Relaxed point defects in Zn2SiO4 (Pbca)

Each is one defect in a periodic cell, named by the atoms that it adds and removes. Nearby atoms may have rearranged, and its site needn't be the most stable one. Unless it was free, the lattice is the bulk crystal's, which may come from another functional.

In in place of one Zn atom (InO64Si16Zn31, charge +1), loosely relaxed in r2SCAN:
112
Lattice="-6.1081 0 -9.6776 -6.1081 0 9.6776 -6.1081 10.9046 0" pbc="T T T"
Si -11.382 9.536 -8.532
Zn -9.481 7.185 -7.746
O -11.201 8.146 -7.654
O -9.751 5.299 -7.422
O -11.635 10.734 -7.448
O -7.158 2.741 -6.94
Zn -8.831 1.724 -6.629
Si -6.948 4.092 -6.018
Zn -10.096 4.723 -5.591
Zn -11.284 10.216 -5.609
O -5.634 3.966 -5.059
O -8.23 4.377 -5.051
O -9.626 9.426 -5.027
O -13.138 9.814 -5.05
O -8.695 1.478 -4.653
O -12.693 6.937 -4.654
O -5.197 1.086 -4.611
O -10.083 6.529 -4.64
Zn -7.051 0.677 -4.052
Zn -8.227 6.162 -4.079
Si -10 1.349 -3.683
Si -3.883 1.362 -3.685
Si -11.382 6.812 -3.694
Zn -5.798 3.618 -3.126
Zn -9.51 9.183 -3.06
Zn -11.869 3.698 -3.049
O -10.193 2.697 -2.751
O -4.08 2.72 -2.767
O -11.17 8.159 -2.766
O -5.567 5.521 -2.682
O -9.781 0.121 -2.617
O -3.634 0.154 -2.611
O -11.643 5.589 -2.634
O -6.686 0.154 -2.218
O -8.581 5.612 -2.238
O -7.153 2.711 -2.082
O -14.202 8.173 -2.088
O -8.124 8.17 -2.099
Zn -8.824 3.721 -1.807
Zn -12.516 9.188 -1.794
Zn -6.491 9.228 -1.82
Si -8.354 6.829 -1.174
Si -6.947 1.365 -1.149
Si -14.362 6.847 -1.135
Zn -10.101 0.705 -0.781
Zn -3.997 0.703 -0.776
Zn -11.23 6.102 -0.81
In -5.113 6.306 -0.843
O -8.249 1.072 -0.217
O -2.14 1.081 -0.21
O -11.754 1.482 -0.166
O -5.644 1.516 -0.177
O -13.06 6.507 -0.249
O -7.049 6.529 -0.217
O -9.632 6.956 -0.186
O -15.616 7.024 -0.084
O -8.695 3.958 0.165
O -2.597 3.993 0.174
O -11.292 4.345 0.202
O -5.176 4.456 0.222
O -12.679 9.408 0.176
O -6.577 9.406 0.164
O -16.192 9.826 0.209
O -10.076 9.832 0.211
Zn -13.135 4.735 0.767
Zn -7.066 4.713 0.818
Zn -14.334 10.197 0.777
Zn -8.226 10.211 0.793
Si -9.996 4.071 1.146
Si -11.375 9.539 1.15
Si -3.877 4.099 1.174
Zn -11.876 1.721 1.805
Zn -5.776 1.723 1.801
Zn -9.499 7.178 1.793
O -10.195 2.728 2.079
O -4.094 2.739 2.067
O -11.166 8.193 2.079
O -9.743 5.291 2.21
O -11.63 10.752 2.221
O -12.821 5.314 2.597
O -6.691 5.309 2.619
O -8.598 10.742 2.631
O -14.661 10.759 2.612
O -7.147 2.757 2.743
O -14.207 8.203 2.79
O -8.138 8.182 2.767
Zn -8.816 1.732 3.033
Zn -12.534 7.188 3.019
Zn -6.459 7.193 3.06
Si -6.941 4.093 3.69
Si -8.339 9.527 3.699
Si -14.414 9.562 3.699
Zn -10.075 4.73 4.04
Zn -11.274 10.218 4.051
O -8.236 4.378 4.64
O -5.643 3.946 4.663
O -9.642 9.391 4.684
O -13.124 9.847 4.651
O -5.186 1.087 5.042
O -8.699 1.495 5.007
O -10.076 6.526 5.049
O -12.681 6.989 5.009
Zn -7.038 0.738 5.606
Zn -8.225 6.141 5.645
Si -11.39 6.769 5.956
Zn -9.5 9.149 6.647
O -11.169 8.009 7.083
O -6.693 0.182 7.441
O -8.693 5.65 7.502
O -7.14 2.737 7.619
Zn -8.823 3.717 7.882
Si -6.947 1.377 8.536

In in place of one Zn atom (InO64Si16Zn31, charge -1), loosely relaxed in r2SCAN:
112
Lattice="-6.1081 0 -9.6776 -6.1081 0 9.6776 -6.1081 10.9046 0" pbc="T T T"
Si -11.27 9.33 -8.579
Zn -9.379 7.082 -7.899
In -6.021 1.569 -7.811
O -11.174 7.88 -7.816
O -9.75 5.236 -7.427
O -11.334 10.414 -7.389
O -7.529 3.21 -6.986
Zn -8.775 1.735 -6.689
Si -7.069 4.338 -5.923
Zn -10.112 4.794 -5.571
Zn -11.266 10.126 -5.519
O -5.734 3.998 -5.032
O -9.55 9.424 -4.977
O -13.143 9.81 -5.025
O -8.286 4.582 -4.878
O -8.686 1.539 -4.694
O -12.708 6.944 -4.662
O -5.192 1.064 -4.637
O -10.121 6.609 -4.635
Zn -7.055 0.721 -4.099
Zn -8.279 6.354 -3.977
Si -9.982 1.392 -3.715
Si -3.899 1.376 -3.697
Si -11.41 6.853 -3.677
Zn -11.879 3.746 -3.05
Zn -5.805 3.74 -3.062
Zn -9.495 9.206 -3.001
O -10.19 2.749 -2.81
O -4.105 2.749 -2.811
O -11.199 8.218 -2.783
O -9.717 0.163 -2.665
O -3.676 0.176 -2.61
O -11.619 5.633 -2.605
O -5.53 5.607 -2.575
O -6.718 0.157 -2.26
O -8.622 5.633 -2.191
O -7.158 2.722 -2.077
O -14.214 8.143 -2.068
O -8.14 8.168 -2.056
Zn -8.837 3.739 -1.822
Zn -12.566 9.19 -1.798
Zn -6.439 9.161 -1.8
Si -6.945 1.359 -1.175
Si -14.409 6.771 -1.165
Si -8.359 6.827 -1.113
Zn -10.039 0.596 -0.797
Zn -3.956 0.733 -0.767
Zn -11.305 6.113 -0.735
Zn -5.189 6.155 -0.725
O -11.663 1.465 -0.379
O -2.088 1.09 -0.294
O -8.217 1.038 -0.21
O -5.637 1.488 -0.213
O -13.141 6.49 -0.189
O -7.059 6.527 -0.186
O -15.708 6.873 -0.196
O -9.666 6.968 -0.151
O -2.628 3.976 0.144
O -16.099 9.683 0.133
O -8.736 3.957 0.162
O -5.225 4.368 0.239
O -12.607 9.407 0.167
O -6.508 9.411 0.166
O -9.999 9.862 0.214
O -11.346 4.361 0.264
Zn -7.08 4.728 0.779
Zn -14.287 10.148 0.783
Zn -8.127 10.284 0.809
Zn -13.196 4.705 0.926
Si -11.305 9.572 1.139
Si -3.908 4.046 1.153
Si -10.021 4.074 1.165
Zn -5.81 1.731 1.763
Zn -9.479 7.172 1.821
O -4.122 2.67 2.019
O -10.196 2.736 2.099
O -11.104 8.254 2.106
O -9.762 5.298 2.226
O -11.606 10.777 2.199
O -6.745 5.272 2.61
O -8.646 10.698 2.644
O -14.603 10.765 2.597
O -12.813 5.537 2.697
O -14.229 8.21 2.746
O -7.155 2.705 2.777
O -8.094 8.151 2.788
Zn -8.854 1.711 3.027
Zn -6.412 7.137 3.032
Zn -12.477 7.358 3.138
Si -6.974 4.065 3.683
Si -8.325 9.497 3.706
Si -14.399 9.559 3.675
Zn -10.152 4.722 4.045
Zn -11.214 10.237 4.023
O -8.285 4.347 4.61
O -13.069 9.823 4.578
O -5.668 3.985 4.658
O -9.625 9.363 4.684
O -5.17 1.096 5.022
O -8.707 1.475 5.001
O -10.111 6.504 5.064
O -12.685 7.033 5.097
Zn -7.028 0.709 5.54
Zn -8.25 6.127 5.583
Si -11.376 6.822 6.041
Zn -9.471 9.167 6.654
O -11.139 8.159 6.975
O -6.749 0.099 7.359
O -8.53 5.577 7.418
O -7.153 2.695 7.499
Zn -8.824 3.703 7.874
Si -6.908 1.343 8.412

In in place of one Zn atom (InO64Si16Zn31, atomic moments summing to 0.7 μB), loosely relaxed in r2SCAN:
112
Lattice="-6.1081 0 -9.6776 -6.1081 0 9.6776 -6.1081 10.9046 0" pbc="T T T"
Si -11.328 9.444 -8.544
Zn -9.448 7.138 -7.887
O -11.166 8.072 -7.661
O -9.737 5.268 -7.442
O -11.553 10.623 -7.424
O -7.347 2.866 -6.819
Zn -8.936 1.727 -6.597
Si -7.023 4.195 -5.918
Zn -10.113 4.801 -5.595
Zn -11.261 10.152 -5.561
O -5.684 3.995 -5.006
O -9.585 9.41 -4.997
O -13.122 9.819 -5.035
O -8.281 4.49 -4.941
O -5.191 1.08 -4.651
O -8.703 1.502 -4.653
O -12.7 6.947 -4.661
O -10.104 6.587 -4.631
Zn -7.048 0.717 -4.079
Zn -8.257 6.274 -4.013
Si -10.006 1.363 -3.686
Si -3.899 1.375 -3.696
Si -11.399 6.841 -3.681
Zn -11.874 3.731 -3.055
Zn -5.778 3.735 -3.033
Zn -9.498 9.192 -3.015
O -10.202 2.712 -2.765
O -4.094 2.731 -2.782
O -11.191 8.194 -2.765
O -9.753 0.121 -2.652
O -3.671 0.167 -2.615
O -11.623 5.616 -2.616
O -5.52 5.612 -2.6
O -6.707 0.158 -2.248
O -8.593 5.618 -2.208
O -7.148 2.724 -2.076
O -14.228 8.158 -2.083
O -8.131 8.166 -2.074
Zn -8.831 3.73 -1.816
Zn -12.565 9.187 -1.807
Zn -6.435 9.155 -1.819
Si -6.933 1.365 -1.169
Si -14.423 6.804 -1.164
Si -8.335 6.821 -1.136
Zn -10.025 0.611 -0.81
Zn -3.951 0.717 -0.771
Zn -11.279 6.141 -0.776
Zn -5.172 6.163 -0.767
O -11.677 1.455 -0.346
O -8.213 1.059 -0.207
O -2.077 1.069 -0.243
O -5.623 1.49 -0.207
O -13.128 6.526 -0.214
O -7.03 6.541 -0.205
O -15.718 6.918 -0.182
O -9.638 6.953 -0.164
O -8.703 3.979 0.169
O -2.591 3.953 0.172
O -11.317 4.367 0.248
O -5.19 4.381 0.21
O -12.638 9.416 0.165
O -6.525 9.408 0.155
O -16.131 9.766 0.213
O -10.033 9.839 0.218
Zn -13.179 4.78 0.823
Zn -7.04 4.752 0.767
Zn -14.289 10.181 0.796
Zn -8.179 10.196 0.778
Si -3.894 4.072 1.149
Si -11.342 9.555 1.144
Si -9.988 4.119 1.158
In -12.02 1.723 1.767
Zn -5.803 1.735 1.754
Zn -9.482 7.208 1.804
O -4.13 2.715 2.045
O -10.169 2.768 2.106
O -11.153 8.219 2.091
O -9.755 5.332 2.227
O -11.6 10.773 2.206
O -6.708 5.291 2.604
O -14.663 10.753 2.613
O -8.517 10.778 2.613
O -12.842 5.368 2.652
O -14.223 8.191 2.747
O -8.089 8.212 2.73
O -7.141 2.727 2.758
Zn -8.808 1.722 3.048
Zn -6.439 7.162 3.043
Zn -12.518 7.234 3.07
Si -6.95 4.081 3.677
Si -14.413 9.536 3.678
Si -8.292 9.548 3.673
Zn -10.12 4.736 4.05
Zn -11.251 10.209 4.036
O -8.259 4.362 4.606
O -9.606 9.409 4.628
O -13.097 9.819 4.59
O -5.65 3.975 4.655
O -5.181 1.087 5.027
O -8.702 1.486 5.01
O -12.678 6.974 5.036
O -10.084 6.52 5.051
Zn -7.038 0.7 5.555
Zn -8.232 6.129 5.608
Si -11.374 6.816 6.001
Zn -9.474 9.146 6.593
O -11.156 8.166 6.92
O -6.746 0.105 7.376
O -8.555 5.589 7.444
O -7.152 2.697 7.531
Zn -8.82 3.71 7.88
Si -6.927 1.336 8.428

In in place of one Zn atom (InO64Si16Zn31, charge +1), relaxed in HSE06:
112
Lattice="-6.1081 0 -9.6776 -6.1081 0 9.6776 -6.1081 10.9046 0" pbc="T T T"
Si -11.352 9.491 -8.536
Zn -9.485 7.172 -7.889
O -11.174 8.165 -7.601
O -9.744 5.292 -7.459
O -11.594 10.699 -7.434
O -7.232 2.785 -6.876
Zn -8.943 1.733 -6.58
Si -6.983 4.152 -5.955
Zn -10.122 4.798 -5.618
Zn -11.261 10.145 -5.557
O -13.119 9.824 -5.055
O -5.664 3.958 -5.031
O -8.274 4.405 -5.025
O -9.594 9.403 -5.001
O -5.18 1.076 -4.652
O -12.684 6.942 -4.657
O -8.7 1.501 -4.646
O -10.089 6.554 -4.618
Zn -7.042 0.701 -4.059
Zn -8.242 6.191 -4.034
Si -10.006 1.357 -3.684
Si -3.893 1.364 -3.689
Si -11.387 6.82 -3.68
Zn -11.871 3.714 -3.064
Zn -5.767 3.722 -3.037
Zn -9.511 9.171 -3.018
O -4.087 2.717 -2.778
O -11.193 8.167 -2.758
O -10.207 2.688 -2.741
O -9.761 0.121 -2.649
O -3.658 0.157 -2.613
O -11.62 5.596 -2.621
O -5.511 5.6 -2.617
O -6.703 0.149 -2.233
O -8.575 5.597 -2.213
O -7.142 2.709 -2.084
O -14.243 8.164 -2.096
O -8.141 8.156 -2.063
Zn -8.818 3.713 -1.808
Zn -6.451 9.143 -1.808
Zn -12.569 9.17 -1.798
Si -6.936 1.361 -1.166
Si -14.436 6.822 -1.17
Si -8.33 6.804 -1.143
Zn -10.046 0.639 -0.823
Zn -3.972 0.696 -0.771
Zn -11.28 6.131 -0.788
Zn -5.168 6.146 -0.782
O -8.228 1.076 -0.218
O -2.093 1.069 -0.199
O -11.73 1.458 -0.247
O -5.633 1.491 -0.201
O -7.024 6.535 -0.217
O -13.129 6.554 -0.236
O -15.726 6.939 -0.186
O -9.631 6.915 -0.169
O -8.716 3.974 0.18
O -2.592 3.951 0.183
O -5.194 4.375 0.216
O -12.66 9.419 0.176
O -6.542 9.422 0.171
O -16.161 9.821 0.235
O -10.062 9.82 0.219
O -11.342 4.34 0.272
Zn -13.206 4.844 0.79
Zn -7.047 4.762 0.774
Zn -14.3 10.207 0.797
Zn -8.223 10.152 0.775
Si -3.898 4.087 1.149
Si -9.998 4.124 1.157
Si -11.367 9.546 1.15
In -11.946 1.74 1.78
Zn -5.786 1.742 1.76
Zn -9.504 7.197 1.802
O -10.173 2.748 2.088
O -4.11 2.739 2.064
O -11.176 8.207 2.086
O -9.768 5.313 2.237
O -11.6 10.771 2.205
O -12.836 5.331 2.631
O -6.712 5.308 2.611
O -14.687 10.756 2.623
O -8.475 10.806 2.605
O -7.141 2.753 2.743
O -14.235 8.2 2.747
O -8.108 8.233 2.715
Zn -6.46 7.181 3.047
Zn -8.769 1.728 3.073
Zn -12.548 7.219 3.065
Si -6.951 4.096 3.677
Si -14.423 9.537 3.682
Si -8.295 9.565 3.662
Zn -11.269 10.21 4.037
Zn -10.109 4.769 4.079
O -5.652 3.967 4.647
O -8.253 4.367 4.61
O -9.604 9.435 4.615
O -13.113 9.819 4.596
O -5.184 1.085 5.041
O -8.693 1.484 5.028
O -12.679 6.937 5.027
O -10.078 6.537 5.06
Zn -7.036 0.681 5.594
Zn -8.221 6.136 5.621
Si -11.378 6.812 5.996
Zn -9.497 9.145 6.582
O -11.178 8.161 6.91
O -6.715 0.121 7.429
O -8.562 5.597 7.456
O -7.142 2.697 7.58
Zn -8.82 3.717 7.88
Si -6.957 1.339 8.471

In in place of one Zn atom (InO64Si16Zn31, atomic moments summing to 0.7 μB), loosely relaxed in HSE06:
112
Lattice="-6.1081 0 -9.6776 -6.1081 0 9.6776 -6.1081 10.9046 0" pbc="T T T"
Si -11.325 9.442 -8.548
Zn -9.45 7.138 -7.89
O -11.165 8.075 -7.663
O -9.742 5.267 -7.446
O -11.531 10.618 -7.433
O -7.351 2.894 -6.801
Zn -8.919 1.734 -6.598
Si -7.024 4.213 -5.905
Zn -10.113 4.806 -5.594
Zn -11.257 10.164 -5.566
O -5.684 4.006 -5.002
O -9.582 9.411 -5.002
O -13.124 9.82 -5.047
O -8.284 4.499 -4.935
O -12.696 6.945 -4.656
O -5.186 1.083 -4.643
O -8.703 1.498 -4.647
O -10.102 6.588 -4.625
Zn -7.044 0.713 -4.077
Zn -8.252 6.272 -4.005
Si -10.004 1.362 -3.685
Si -3.898 1.371 -3.69
Si -11.397 6.838 -3.682
Zn -11.868 3.726 -3.059
Zn -5.773 3.732 -3.031
Zn -9.505 9.185 -3.02
O -10.198 2.709 -2.769
O -4.091 2.726 -2.78
O -11.195 8.185 -2.764
O -9.752 0.119 -2.659
O -3.675 0.159 -2.62
O -11.618 5.614 -2.623
O -5.514 5.612 -2.603
O -6.711 0.151 -2.244
O -8.59 5.616 -2.199
O -7.145 2.716 -2.074
O -14.228 8.151 -2.085
O -8.135 8.159 -2.076
Zn -8.825 3.724 -1.814
Zn -12.567 9.18 -1.8
Zn -6.44 9.152 -1.817
Si -6.932 1.359 -1.172
Si -14.417 6.801 -1.164
Si -8.331 6.821 -1.135
Zn -10.027 0.606 -0.816
Zn -3.959 0.708 -0.776
Zn -11.278 6.135 -0.778
Zn -5.168 6.157 -0.768
O -11.679 1.45 -0.367
O -2.083 1.069 -0.265
O -8.211 1.057 -0.215
O -5.628 1.488 -0.21
O -13.127 6.523 -0.217
O -7.028 6.54 -0.21
O -15.711 6.914 -0.188
O -9.634 6.953 -0.171
O -8.708 3.977 0.174
O -2.596 3.957 0.18
O -11.314 4.37 0.245
O -5.195 4.381 0.219
O -12.632 9.415 0.173
O -6.521 9.408 0.156
O -16.129 9.762 0.215
O -10.032 9.838 0.227
Zn -13.175 4.778 0.832
Zn -7.047 4.759 0.772
Zn -14.286 10.184 0.797
Zn -8.171 10.212 0.779
Si -11.339 9.555 1.148
Si -9.995 4.116 1.156
Si -3.899 4.072 1.15
In -12.031 1.731 1.752
Zn -5.799 1.737 1.753
Zn -9.488 7.203 1.801
O -4.128 2.72 2.048
O -10.174 2.769 2.099
O -11.152 8.222 2.093
O -9.761 5.326 2.223
O -11.598 10.774 2.202
O -6.714 5.292 2.612
O -14.658 10.76 2.614
O -8.525 10.776 2.619
O -12.846 5.378 2.662
O -14.228 8.201 2.745
O -8.093 8.212 2.731
O -7.141 2.732 2.758
Zn -8.811 1.732 3.047
Zn -6.443 7.165 3.042
Zn -12.525 7.244 3.076
Si -6.956 4.082 3.677
Si -14.416 9.543 3.673
Si -8.297 9.546 3.67
Zn -11.251 10.212 4.033
Zn -10.122 4.747 4.051
O -5.655 3.977 4.648
O -8.26 4.361 4.603
O -9.605 9.406 4.627
O -13.102 9.82 4.582
O -5.179 1.084 5.034
O -8.71 1.486 5.012
O -12.674 6.982 5.046
O -10.083 6.524 5.059
Zn -7.043 0.698 5.555
Zn -8.231 6.122 5.61
Si -11.371 6.816 6.004
Zn -9.479 9.141 6.593
O -11.157 8.159 6.925
O -6.75 0.1 7.373
O -8.547 5.588 7.45
O -7.151 2.691 7.524
Zn -8.812 3.707 7.885
Si -6.93 1.332 8.418

In in place of one Zn atom (InO64Si16Zn31, charge -1), relaxed in HSE06:
112
Lattice="-6.1081 0 -9.6776 -6.1081 0 9.6776 -6.1081 10.9046 0" pbc="T T T"
Si -11.255 9.333 -8.584
Zn -9.386 7.08 -7.902
In -6.038 1.546 -7.81
O -11.182 7.883 -7.83
O -9.761 5.237 -7.43
O -11.264 10.419 -7.405
O -7.561 3.306 -7.006
Zn -8.699 1.741 -6.72
Si -7.071 4.382 -5.918
Zn -10.098 4.81 -5.567
Zn -11.262 10.151 -5.533
O -13.145 9.821 -5.062
O -5.741 4.002 -5.041
O -9.546 9.442 -4.985
O -8.276 4.611 -4.863
O -8.679 1.534 -4.704
O -12.702 6.944 -4.658
O -5.195 1.068 -4.629
O -10.119 6.625 -4.625
Zn -7.059 0.705 -4.094
Zn -8.279 6.365 -3.953
Si -9.971 1.391 -3.728
Si -3.896 1.368 -3.699
Si -11.41 6.85 -3.674
Zn -11.861 3.742 -3.063
Zn -5.791 3.724 -3.07
Zn -9.503 9.197 -3.01
O -10.174 2.744 -2.822
O -4.093 2.734 -2.809
O -11.204 8.21 -2.777
O -9.709 0.164 -2.68
O -3.676 0.167 -2.622
O -11.611 5.628 -2.609
O -5.53 5.592 -2.572
O -6.719 0.142 -2.256
O -8.624 5.625 -2.175
O -7.151 2.706 -2.085
O -14.218 8.124 -2.063
O -8.151 8.153 -2.055
Zn -8.823 3.728 -1.818
Zn -6.452 9.148 -1.783
Zn -12.572 9.171 -1.785
Si -6.946 1.347 -1.181
Si -14.408 6.753 -1.162
Si -8.368 6.818 -1.106
Zn -10.046 0.589 -0.813
Zn -3.968 0.712 -0.778
Zn -11.315 6.09 -0.73
Zn -5.191 6.13 -0.718
O -11.672 1.448 -0.38
O -2.092 1.087 -0.326
O -8.223 1.036 -0.228
O -5.644 1.479 -0.221
O -13.146 6.477 -0.186
O -7.066 6.528 -0.188
O -15.708 6.858 -0.201
O -9.674 6.959 -0.151
O -2.637 3.977 0.142
O -16.093 9.676 0.12
O -8.752 3.947 0.17
O -12.602 9.41 0.175
O -6.503 9.434 0.184
O -9.999 9.867 0.223
O -11.364 4.346 0.28
O -5.233 4.356 0.257
Zn -7.093 4.733 0.779
Zn -14.285 10.16 0.785
Zn -8.119 10.327 0.826
Zn -13.207 4.693 0.97
Si -11.303 9.583 1.144
Si -3.906 4.044 1.157
Si -10.036 4.061 1.168
Zn -5.788 1.745 1.761
Zn -9.499 7.169 1.817
O -4.1 2.667 2.016
O -10.211 2.722 2.092
O -11.104 8.274 2.117
O -9.774 5.285 2.223
O -11.617 10.786 2.193
O -6.756 5.28 2.608
O -14.592 10.789 2.596
O -12.804 5.587 2.721
O -14.244 8.238 2.733
O -8.702 10.675 2.651
O -7.144 2.722 2.772
O -8.11 8.14 2.796
Zn -8.84 1.737 3.026
Zn -6.424 7.143 3.024
Zn -12.489 7.406 3.164
Si -6.972 4.078 3.679
Si -8.342 9.486 3.705
Si -14.401 9.58 3.666
Zn -10.161 4.736 4.047
Zn -11.198 10.257 4.013
O -5.666 3.999 4.647
O -8.286 4.347 4.597
O -13.065 9.826 4.555
O -9.626 9.349 4.696
O -5.166 1.098 5.027
O -8.711 1.469 5
O -10.111 6.501 5.087
O -12.679 7.049 5.123
Zn -7.028 0.698 5.539
Zn -8.243 6.118 5.588
Si -11.375 6.814 6.059
Zn -9.484 9.154 6.665
O -11.141 8.138 7.006
O -6.74 0.086 7.356
O -8.516 5.564 7.421
O -7.134 2.677 7.483
Zn -8.799 3.689 7.874
Si -6.903 1.33 8.4

One O vacancy (O63Si16Zn32, charge +2), loosely relaxed in HSE06:
111
Lattice="-6.1081 0 -9.6776 -6.1081 0 9.6776 -6.1081 10.9046 0" pbc="T T T"
Si -11.441 9.52 -8.588
Zn -9.504 7.157 -7.763
O -11.235 8.116 -7.753
O -11.688 10.691 -7.471
O -9.72 5.268 -7.412
O -7.136 2.701 -6.83
Zn -8.845 1.69 -6.593
Si -6.895 4.113 -6.022
Zn -11.505 10.182 -5.596
Zn -9.987 4.8 -5.526
O -5.57 4.052 -5.051
O -9.793 9.449 -5.07
O -8.107 4.488 -5.015
O -13.421 9.716 -4.999
O -12.516 6.933 -4.701
O -8.797 1.461 -4.62
O -9.881 6.592 -4.583
O -5.357 1.065 -4.525
Zn -7.916 6.353 -4.144
Zn -7.25 0.518 -3.971
Si -3.964 1.321 -3.694
Si -11.23 6.819 -3.709
Si -10.069 1.346 -3.611
Zn -5.916 3.246 -3.374
Zn -11.912 3.709 -3.067
Zn -9.499 9.172 -3.104
O -4.143 2.684 -2.774
O -10.236 2.7 -2.685
O -11.513 5.58 -2.675
O -11.127 8.141 -2.739
O -3.65 0.13 -2.632
O -9.776 0.177 -2.515
O -8.289 5.57 -2.355
O -6.743 0.087 -2.17
O -8.071 8.115 -2.246
O -7.196 2.648 -2.124
O -14.188 8.128 -2.006
Zn -8.812 3.775 -1.869
Zn -15.734 9.269 -1.889
Zn -12.494 9.115 -1.779
Zn -6.519 9.212 -1.846
Si -8.218 6.788 -1.28
Si -6.968 1.337 -1.15
Si -14.321 6.763 -1.107
Zn -4.013 0.694 -0.799
Zn -11.199 6.108 -0.833
Zn -10.111 1.028 -0.741
Zn -5.083 6.332 -0.451
O -6.923 6.526 -0.332
O -9.509 6.88 -0.303
O -8.258 1.103 -0.187
O -2.181 1.078 -0.173
O -5.661 1.518 -0.21
O -13.016 6.488 -0.199
O -11.828 1.519 -0.125
O -15.6 6.993 -0.114
O -8.666 3.97 0.131
O -16.257 9.834 0.093
O -2.56 3.954 0.191
O -11.24 4.343 0.163
O -5.117 4.436 0.203
O -12.73 9.407 0.173
O -6.657 9.417 0.153
O -10.12 9.836 0.183
Zn -13.083 4.681 0.722
Zn -7.005 4.7 0.739
Zn -14.353 10.24 0.784
Zn -8.295 10.221 0.854
Si -9.964 4.06 1.124
Si -11.412 9.535 1.116
Si -3.848 4.073 1.176
Zn -9.517 7.119 1.661
Zn -11.876 1.717 1.849
Zn -5.757 1.743 1.755
O -10.168 2.688 2.002
O -11.17 8.153 1.954
O -4.063 2.702 2.05
O -9.741 5.262 2.206
O -11.713 10.743 2.179
O -12.781 5.286 2.557
O -6.674 5.277 2.566
O -14.778 10.75 2.578
O -8.848 10.625 2.733
O -7.101 2.723 2.773
O -8.237 8.068 2.804
O -14.276 8.198 2.829
Zn -12.58 7.191 2.857
Zn -8.795 1.747 3.014
Zn -6.482 7.162 3.014
Si -6.869 4.085 3.669
Si -8.587 9.358 3.732
Si -14.561 9.576 3.688
Zn -11.494 10.363 4.03
Zn -9.98 4.849 4.101
O -5.557 3.97 4.634
O -8.138 4.382 4.643
O -10.062 9.05 4.593
O -13.311 9.917 4.669
O -12.324 7.256 4.853
O -8.821 1.494 4.973
O -5.273 1.07 5.151
O -9.84 6.533 5.178
Si -10.87 7.727 5.418
Zn -7.175 0.776 5.691
Zn -8.004 6.116 5.707
O -11.089 8.239 6.962
O -6.742 0.177 7.484
O -8.519 5.566 7.513
O -7.187 2.702 7.596
Zn -8.884 3.688 7.896
Si -7.001 1.375 8.559

One O vacancy (O63Si16Zn32, charge +1, atomic moments summing to 0.5 μB), loosely relaxed in HSE06:
111
Lattice="-6.1081 0 -9.6776 -6.1081 0 9.6776 -6.1081 10.9046 0" pbc="T T T"
Si -11.448 9.523 -8.577
Zn -9.584 7.143 -7.945
O -11.239 8.168 -7.679
O -11.704 10.708 -7.475
O -9.713 5.271 -7.435
O -7.096 2.686 -6.759
Zn -8.822 1.699 -6.57
Si -6.853 4.094 -5.931
Zn -11.511 10.152 -5.605
Zn -9.977 4.837 -5.546
O -9.793 9.411 -5.09
O -8.114 4.496 -4.999
O -13.431 9.756 -4.975
O -5.554 4.054 -4.935
O -12.511 6.942 -4.684
O -5.323 1.021 -4.605
O -8.822 1.455 -4.608
O -9.884 6.596 -4.559
Zn -7.911 6.341 -4.121
Zn -7.176 0.667 -4.005
Si -3.998 1.344 -3.715
Si -11.23 6.821 -3.685
Si -10.082 1.312 -3.594
Zn -11.88 3.716 -3.053
Zn -9.509 9.172 -3.122
Zn -5.712 3.836 -2.946
O -3.667 0.132 -2.664
O -4.128 2.669 -2.744
O -11.143 8.151 -2.722
O -10.231 2.662 -2.646
O -11.516 5.591 -2.641
O -9.802 0.14 -2.503
O -8.369 5.572 -2.347
O -6.749 0.124 -2.201
O -8.096 8.105 -2.242
O -7.134 2.699 -2.121
O -14.211 8.109 -1.979
Zn -8.775 3.751 -1.858
Zn -15.776 9.231 -1.85
Zn -12.545 9.148 -1.823
Zn -6.528 9.168 -1.814
Si -8.223 6.777 -1.264
Si -6.945 1.374 -1.173
Zn -5.093 5.909 -1.065
Si -14.364 6.723 -1.109
Zn -4.005 0.682 -0.829
Zn -10.099 1.07 -0.764
Zn -11.228 6.134 -0.792
O -6.868 6.516 -0.402
O -15.747 6.851 -0.253
O -9.503 6.883 -0.267
O -8.25 1.127 -0.217
O -2.178 1.072 -0.182
O -5.648 1.485 -0.209
O -11.821 1.502 -0.114
O -13.079 6.482 -0.149
O -12.735 9.422 0.146
O -16.256 9.809 0.105
O -2.546 3.935 0.199
O -8.648 4.002 0.151
O -5.14 4.321 0.229
O -11.237 4.364 0.193
O -6.668 9.412 0.17
O -10.116 9.833 0.184
Zn -6.981 4.805 0.736
Zn -13.086 4.673 0.781
Zn -14.351 10.269 0.763
Zn -8.3 10.227 0.865
Si -9.946 4.082 1.138
Si -11.423 9.539 1.099
Si -3.844 4.057 1.177
Zn -5.739 1.764 1.738
Zn -9.528 7.135 1.697
Zn -11.852 1.726 1.874
O -11.204 8.149 1.936
O -10.145 2.7 2.004
O -4.034 2.695 2.077
O -9.732 5.273 2.234
O -11.72 10.748 2.164
O -12.738 5.249 2.612
O -6.668 5.289 2.589
O -14.796 10.751 2.561
O -14.328 8.18 2.741
O -8.847 10.637 2.737
O -7.077 2.712 2.798
Zn -12.633 7.177 2.832
O -8.236 8.084 2.826
Zn -8.782 1.746 3.028
Zn -6.473 7.174 3.029
Si -14.585 9.543 3.64
Si -6.861 4.085 3.679
Si -8.583 9.381 3.752
Zn -11.511 10.371 4.014
Zn -10 4.833 4.123
O -5.545 3.989 4.645
O -8.139 4.378 4.64
O -10.076 9.062 4.575
O -13.331 9.896 4.621
O -12.337 7.261 4.828
O -8.819 1.512 4.983
O -5.293 1.054 5.172
O -9.833 6.556 5.158
Si -10.884 7.735 5.394
Zn -7.205 0.732 5.7
Zn -8.004 6.116 5.683
O -11.113 8.248 6.93
O -6.753 0.141 7.493
O -8.433 5.521 7.481
O -7.148 2.678 7.597
Zn -8.839 3.655 7.898
Si -6.987 1.351 8.56
